Relaxed structures from a DFT study of one Cr atom on free-standing graphene with a four-atom hole (one C and its three neighbours) whose 6 rim atoms each carry one H

They can include metastable forms and reference structures, such as a clean host or a free molecule. Learned potentials proposed many of the starting structures, and made any amorphous part.

A slab (C68CrH6, net moment 2 μB), relaxed in r2SCAN+rVV10:
75
Lattice="14.7285 0 0 -7.3642 12.7552 0 0 0 14" pbc="T T F"
H -5.23 12.63 5.492
H -6.265 11.024 5.694
C 2.605 0.096 6.448
H 0.439 1.73 6.479
C 8.555 10.529 6.662
H 6.084 11.522 6.653
C -3.602 12.045 6.81
C 2.545 1.489 6.852
C 1.332 2.174 6.921
C -4.887 9.882 6.898
C -3.649 10.612 6.899
C 7.329 9.832 7.013
C 6.117 10.501 7.024
C -2.421 12.737 7.149
C -4.889 8.501 7.208
C -2.433 9.905 7.171
C 4.943 1.413 7.279
C 3.734 2.14 7.254
C -3.663 7.786 7.338
C -2.436 8.49 7.319
C -1.207 10.612 7.318
C -1.203 12.027 7.33
C 1.246 3.524 7.371
C 8.603 7.779 7.353
C 7.365 8.461 7.353
C 4.915 9.898 7.442
C 7.375 1.405 7.529
C 6.151 2.114 7.467
C 3.704 3.537 7.463
C 2.469 4.237 7.502
C 9.828 5.665 7.532
C -3.671 6.372 7.481
C 8.602 6.375 7.5
C -1.21 7.776 7.471
C 6.142 7.773 7.529
C 0.016 8.486 7.513
C 0.019 9.904 7.485
C 0.013 12.741 7.491
C 8.586 2.121 7.633
C 6.147 3.533 7.558
C 8.594 3.539 7.624
C 0.016 4.215 7.6
C 4.924 4.242 7.574
C 7.37 4.246 7.6
C 9.817 4.255 7.626
C 0.014 5.635 7.599
C -2.447 5.657 7.563
C 2.466 5.65 7.621
C 4.92 5.655 7.639
C 7.373 5.663 7.581
C -1.215 6.361 7.562
C 1.24 6.356 7.596
C 6.145 6.361 7.605
C 1.241 7.777 7.588
C 2.467 8.488 7.625
C 4.915 8.481 7.567
C 2.478 9.912 7.648
C 1.239 10.616 7.599
C 1.237 12.036 7.598
Cr -6.412 12.425 7.59
C 9.809 1.413 7.737
C 11.04 3.546 7.718
C 12.27 4.246 7.688
C 3.692 6.359 7.661
C 3.69 7.776 7.654
C 3.704 10.621 7.668
C 2.452 12.752 7.73
C 11.015 2.139 7.832
C -1.231 3.518 7.807
C 3.691 12.051 7.867
C 12.22 1.442 8.107
C 12.183 0.043 8.204
C 13.418 2.172 8.159
H -0.406 1.65 8.46
H 5.725 12.286 8.508

A slab (C68CrH6, net moment 2 μB), relaxed in r2SCAN+rVV10:
75
Lattice="14.7285 0 0 -7.3642 12.7552 0 0 0 14" pbc="T T F"
H -6.215 10.971 5.493
H -5.325 12.668 5.667
C 8.563 10.455 6.451
H 6.067 11.51 6.492
C 2.509 0.08 6.638
H 0.41 1.72 6.646
C -4.887 9.852 6.802
C 7.328 9.808 6.857
C 6.128 10.513 6.929
C -3.667 10.607 6.884
C -3.652 12.044 6.878
C 2.498 1.489 6.997
C 1.311 2.2 7.018
C -4.894 8.482 7.136
C -2.447 9.906 7.154
C -2.457 12.736 7.186
C 4.913 1.413 7.329
C 3.704 2.143 7.334
C -3.67 7.781 7.311
C 8.595 7.766 7.268
C 7.36 8.45 7.251
C -2.446 8.492 7.301
C -1.223 10.616 7.303
C -1.227 12.031 7.319
C 1.232 3.545 7.435
C 8.592 6.369 7.447
C 4.917 9.912 7.377
C 7.356 1.408 7.505
C 6.128 2.115 7.473
C 3.687 3.546 7.513
C 7.361 5.662 7.538
C 9.818 5.663 7.503
C 11.048 6.371 7.468
C -1.221 7.784 7.47
C 6.136 7.777 7.46
C 0.006 8.495 7.503
C 4.912 8.495 7.505
C 0.008 9.912 7.46
C 1.224 12.043 7.549
C -0.006 12.745 7.46
C 8.571 2.123 7.599
C 6.131 3.536 7.555
C 8.58 3.54 7.595
C 4.911 4.25 7.586
C 7.356 4.246 7.573
C 2.459 4.254 7.557
C 9.804 4.256 7.604
C 0.002 5.65 7.637
C -2.457 5.663 7.577
C 2.458 5.667 7.648
C 4.91 5.664 7.628
C -1.227 6.371 7.583
C 1.23 6.371 7.618
C 6.136 6.366 7.563
C 1.232 7.789 7.583
C 3.686 7.791 7.621
C 2.462 8.5 7.596
C 2.473 9.922 7.599
C 1.231 10.624 7.555
C 3.704 10.631 7.603
Cr -6.607 12.114 7.583
C 9.805 0.003 7.676
C 9.796 1.418 7.697
C 11.027 3.551 7.713
C 0.001 4.233 7.658
C 12.258 4.253 7.709
C 3.686 6.374 7.656
C 11.002 2.144 7.812
C 3.684 12.06 7.805
C -1.245 3.53 7.853
C 12.206 1.45 8.097
C 12.173 0.048 8.156
C 13.399 2.181 8.195
H -0.434 1.655 8.507
H 5.712 12.283 8.462

A slab (C68CrH6, net moment 2 μB), relaxed in r2SCAN+rVV10:
75
Lattice="14.7285 0 0 -7.3642 12.7552 0 0 0 14" pbc="T T F"
H -6.206 11.483 5.283
H 6.09 11.574 5.624
C 8.545 10.478 5.676
C 7.311 9.835 5.89
C 6.087 10.529 5.903
C -4.966 9.89 6.033
C 7.32 8.455 6.214
C -3.73 10.624 6.214
C 8.55 7.769 6.293
C 9.776 8.48 6.252
C -2.498 9.918 6.322
C 4.891 9.923 6.308
H 0.362 1.57 6.406
C 8.548 6.363 6.439
C -3.724 7.786 6.399
C 6.093 7.779 6.379
C -2.493 8.497 6.397
C 4.874 8.497 6.423
C -1.264 10.623 6.412
C -3.722 12.029 6.424
C -1.257 12.039 6.421
C 7.325 1.415 6.529
C 6.101 2.125 6.546
C 7.318 4.25 6.542
C 7.32 5.662 6.489
C 9.772 5.666 6.528
C 6.094 6.369 6.489
C 11.001 6.376 6.526
C -1.268 7.791 6.53
C -0.036 8.502 6.534
C 2.422 8.507 6.549
C -0.032 9.918 6.493
C 1.197 10.631 6.543
C 1.195 12.049 6.543
C -2.485 12.743 6.455
C -0.034 12.754 6.486
C 2.444 1.448 6.628
C 4.883 1.418 6.553
C 1.253 2.145 6.579
C 3.671 2.15 6.61
C 8.539 2.128 6.596
C 6.094 3.544 6.559
C 8.542 3.544 6.586
C 3.648 3.559 6.623
C 4.873 4.259 6.585
C 9.762 4.257 6.624
C 4.87 5.672 6.573
C 3.644 6.382 6.612
C 1.193 7.795 6.585
C 3.649 7.797 6.551
C 2.439 9.933 6.55
C 3.669 10.646 6.56
C 9.773 0.007 6.679
C 9.759 1.423 6.708
C 1.186 3.537 6.736
C 2.415 4.26 6.698
C -2.503 5.67 6.66
C 2.415 5.675 6.683
C -1.273 6.377 6.664
C 1.186 6.376 6.668
C 2.48 0.028 6.782
C 10.98 3.557 6.78
C 12.21 4.262 6.825
C -0.045 5.656 6.751
C 3.651 12.065 6.815
C 10.956 2.15 6.874
C -0.052 4.243 6.886
H -5.833 12.289 6.904
C -1.308 3.55 7.077
C 12.128 0.048 7.241
C 12.138 1.457 7.237
C 13.302 2.21 7.475
H 5.665 12.287 7.544
H -0.592 1.701 7.929
Cr 3.441 0.271 8.717

A slab (C68CrH6, net moment 2 μB), relaxed in r2SCAN+rVV10:
75
Lattice="14.7285 0 0 -7.3642 12.7552 0 0 0 14" pbc="T T F"
H 5.933 11.218 5.393
H -6.138 11.425 5.568
C 8.577 10.483 6.112
C 6.094 10.528 6.239
C 7.36 9.828 6.305
C -4.906 9.905 6.512
C -4.899 8.501 6.746
C 7.369 8.471 6.724
C -3.687 10.633 6.69
C 8.603 7.788 6.809
C -2.46 9.931 6.825
C 4.897 9.903 6.752
C -3.671 12.07 6.832
C 4.94 0.018 6.86
C 7.389 0.008 6.923
H 0.421 1.602 6.937
C -3.672 7.802 6.913
C 6.144 7.789 6.886
C -2.448 8.51 6.916
C 4.907 8.505 6.921
C -1.22 10.636 6.89
C -1.205 12.057 6.863
C 2.548 0.067 7.033
C 4.95 1.433 6.971
C 7.392 1.427 6.974
C 6.174 2.14 6.996
C 6.161 3.558 7.048
C 7.385 4.264 7.043
C 7.381 5.678 7.01
C 9.832 5.68 7.045
C 6.151 6.387 7.015
C 8.606 6.381 6.961
C 0.002 9.926 6.98
C 2.464 9.926 7.027
C 1.237 10.635 7.002
C 3.701 10.637 7.002
C 1.25 12.05 6.975
C 2.523 1.459 7.08
C 8.617 2.135 7.055
C 1.325 2.164 7.138
C 3.745 2.161 7.067
C 8.611 3.555 7.069
C 4.937 4.273 7.107
C 9.829 4.268 7.122
C 4.926 5.683 7.112
C -3.673 6.39 7.05
C -1.222 7.802 7.061
C 1.229 7.796 7.12
C 3.686 7.802 7.088
C 0.005 8.509 7.055
C 2.46 8.507 7.07
Cr 6.836 12.216 7.113
C 2.479 12.754 7.11
C 9.835 1.429 7.158
C 3.711 3.568 7.15
C -2.45 5.686 7.199
C 2.468 5.679 7.247
C -1.223 6.389 7.209
C 1.233 6.382 7.226
C 3.694 6.387 7.165
C 3.696 12.049 7.239
C 11.036 2.15 7.33
C 1.243 3.539 7.321
C 11.047 3.564 7.275
C 2.478 4.264 7.267
C 0.002 5.664 7.309
H -5.738 12.303 7.271
C -2.46 4.277 7.364
C -0.003 4.254 7.463
C -1.254 3.572 7.639
C 12.235 0.009 7.712
C 12.216 1.464 7.728
C 13.345 2.217 8.025
H -0.552 1.731 8.521
H 5.322 12.287 8.607

A slab (C68CrH6, net moment 2 μB), relaxed in r2SCAN+rVV10:
75
Lattice="14.7285 0 0 -7.3642 12.7552 0 0 0 14" pbc="T T F"
H -6.164 11.391 5.365
H 0.823 2.056 5.56
C 8.593 10.422 5.841
H 6.114 11.524 5.766
C 7.362 9.803 6.122
C 6.136 10.495 6.135
C -4.915 9.872 6.237
C -3.683 10.62 6.413
C 7.37 8.441 6.514
C 9.825 8.471 6.529
C 1.206 2.119 6.612
C 8.601 7.759 6.605
C -2.458 9.922 6.563
C 4.944 9.915 6.58
C -3.675 12.041 6.56
C -2.44 12.75 6.636
C 2.518 0.053 6.707
Cr -0.45 0.794 6.689
C 2.49 1.424 6.704
C 4.923 1.411 6.739
C -3.676 7.787 6.691
C 6.141 7.77 6.707
C -2.446 8.501 6.666
C 4.924 8.491 6.734
C -1.219 10.629 6.658
C -1.211 12.044 6.659
C 7.373 1.412 6.819
C 3.707 2.136 6.757
C 6.147 2.119 6.807
C 7.367 5.653 6.836
C -3.677 6.378 6.848
C 6.138 6.358 6.831
C 8.599 6.355 6.784
C -1.223 7.805 6.809
C 0.011 8.51 6.808
C 2.47 8.511 6.837
C 0.012 9.925 6.754
C 2.486 9.936 6.813
C 1.246 10.635 6.804
C 3.72 10.65 6.819
C 1.244 12.048 6.819
C 0.015 12.754 6.756
C 8.593 2.123 6.922
C 3.685 3.544 6.853
C 6.138 3.533 6.857
C 8.592 3.537 6.932
C 4.908 4.245 6.878
C 7.365 4.241 6.88
C 4.911 5.663 6.901
C 9.823 5.664 6.875
C 3.686 6.377 6.935
C 1.239 7.806 6.874
C 3.694 7.795 6.864
H -5.779 12.289 6.885
C 9.832 0 6.971
C 9.817 1.42 7.03
C 1.21 3.543 6.972
C 2.439 4.247 6.966
C 9.817 4.252 6.982
C -2.451 5.682 6.972
C 0.001 5.681 7.045
C 2.452 5.671 6.996
C -1.224 6.39 6.958
C 1.232 6.385 6.972
C 11.032 3.556 7.138
C 3.703 12.053 7.071
C 11.014 2.149 7.204
C -2.457 4.275 7.163
C -0.003 4.258 7.166
C -1.251 3.588 7.38
C 12.21 0.047 7.514
C 12.193 1.451 7.587
C 13.393 2.217 7.83
H 5.648 12.233 7.998
H -0.657 1.917 8.635

A slab (C68CrH6), relaxed in r2SCAN+rVV10:
75
Lattice="14.7285 0 0 -7.3642 12.7552 0 0 0 14" pbc="T T F"
H -0.496 1.255 5.205
H -6.125 11.464 5.693
H 6.137 11.539 5.94
C 8.616 10.476 6.133
C 7.381 9.831 6.339
C 6.151 10.515 6.308
C -4.896 9.899 6.526
C 7.387 8.459 6.698
C 4.955 9.922 6.727
C -3.67 10.634 6.725
Cr -0.296 0.976 6.783
C 8.618 7.776 6.801
C -4.886 8.489 6.76
C -2.442 9.932 6.828
C 4.944 0.012 6.905
C 7.395 0.01 6.936
C -3.661 7.801 6.921
C 6.16 7.782 6.857
C -2.431 8.512 6.906
C 4.938 8.5 6.875
C 0.026 9.933 6.948
C -1.203 10.639 6.888
C -3.66 12.058 6.903
C -1.196 12.058 6.881
C 4.946 1.426 6.995
C 7.391 1.426 6.992
C 6.17 2.134 7.007
C 6.162 3.55 7.042
C 7.387 4.255 7.047
C 7.387 5.669 7.001
C 6.16 6.372 6.983
C 8.618 6.372 6.964
C -1.205 7.81 7.026
C 1.255 7.806 7.048
C 3.71 7.801 7.006
C 0.025 8.516 7.004
C 2.486 8.515 6.988
C 2.499 9.942 6.962
C 1.26 10.643 6.968
C 3.73 10.653 6.958
C 1.259 12.057 6.974
C 2.549 0.046 7.141
C 9.847 0.01 7.108
C 2.509 1.442 7.134
C 3.732 2.148 7.072
C 8.612 2.137 7.078
C 8.613 3.55 7.096
C 3.709 3.557 7.115
C 4.935 4.262 7.073
C 4.933 5.674 7.062
C 9.841 5.679 7.07
C -3.663 6.391 7.065
C 3.705 6.384 7.088
C 9.834 1.43 7.175
C 1.264 2.123 7.153
C 2.473 4.255 7.213
C 9.838 4.264 7.163
C -2.436 5.693 7.201
C 2.477 5.676 7.174
C -1.207 6.395 7.174
C 1.249 6.388 7.157
C 3.714 12.062 7.209
C 1.245 3.526 7.29
C 11.05 3.568 7.326
C 0.017 5.679 7.254
C 11.029 2.153 7.363
C -2.443 4.289 7.391
C 0.007 4.264 7.411
H -5.729 12.272 7.383
C -1.233 3.602 7.611
C 12.212 0.051 7.65
C 12.204 1.445 7.718
C 13.414 2.201 7.968
H 5.69 12.243 8.057
H -0.666 1.87 8.795

A slab (C68H6), relaxed in r2SCAN+rVV10:
74
Lattice="14.7285 0 0 -7.3642 12.7552 0 0 0 14" pbc="T T F"
H -5.61 12.357 5.624
H 0.431 1.65 6.03
C 2.613 0.072 6.076
C 2.546 1.457 6.318
C 1.332 2.171 6.325
C -3.642 12.055 6.459
C -3.669 10.624 6.65
C 3.74 2.134 6.67
C 1.254 3.506 6.745
C -2.418 12.748 6.703
C 4.949 1.41 6.753
C 3.712 3.534 6.842
C -4.893 8.474 6.848
C -4.905 9.903 6.807
C -2.447 9.912 6.78
H 6.212 11.593 6.832
C 6.163 2.113 6.911
C 2.479 4.232 6.875
C -3.666 6.353 6.926
C -3.666 7.77 6.853
C -1.213 7.772 6.945
C 8.613 7.758 6.946
C -2.44 8.485 6.862
C -1.209 10.613 6.862
C -1.206 12.032 6.864
C 7.379 1.401 7.002
C 6.156 3.527 6.962
C 8.602 3.527 7.049
C 0.015 4.202 6.996
C 4.932 4.236 6.959
C 7.379 4.233 7.007
C 9.827 4.236 7.049
C -2.44 5.642 6.987
C 0.016 5.624 6.995
C 2.471 5.642 7.009
C 4.924 5.645 7.041
C 7.38 5.646 7.008
C 9.835 5.645 6.968
C -1.212 6.35 6.988
C 1.243 6.35 7.002
C 6.149 6.347 7.042
C 8.61 6.347 6.972
C 1.244 7.772 7.045
C 7.38 8.438 7.009
C 0.016 8.483 6.994
C 7.38 9.847 7.008
C 0.016 9.904 6.995
C 6.166 10.536 7.025
C 8.594 10.536 6.988
C 0.015 12.739 7
C 8.595 2.113 7.095
C 12.281 4.232 7.122
C 3.697 6.353 7.076
C 3.696 7.77 7.148
C 6.147 7.758 7.07
C 2.471 8.485 7.133
C 1.24 10.613 7.132
C 1.237 12.032 7.134
C 9.81 1.41 7.25
C -1.223 3.506 7.249
C 11.048 3.534 7.16
C 4.924 8.474 7.161
C 2.478 9.912 7.217
C 4.936 9.903 7.202
H -6.179 11.594 7.178
C 11.019 2.134 7.331
C 2.449 12.748 7.298
C 3.699 10.624 7.353
C 3.673 12.055 7.542
C 12.214 1.457 7.681
C 13.428 2.17 7.671
C 12.146 0.073 7.925
H -0.398 1.649 7.963
H 5.641 12.358 8.376
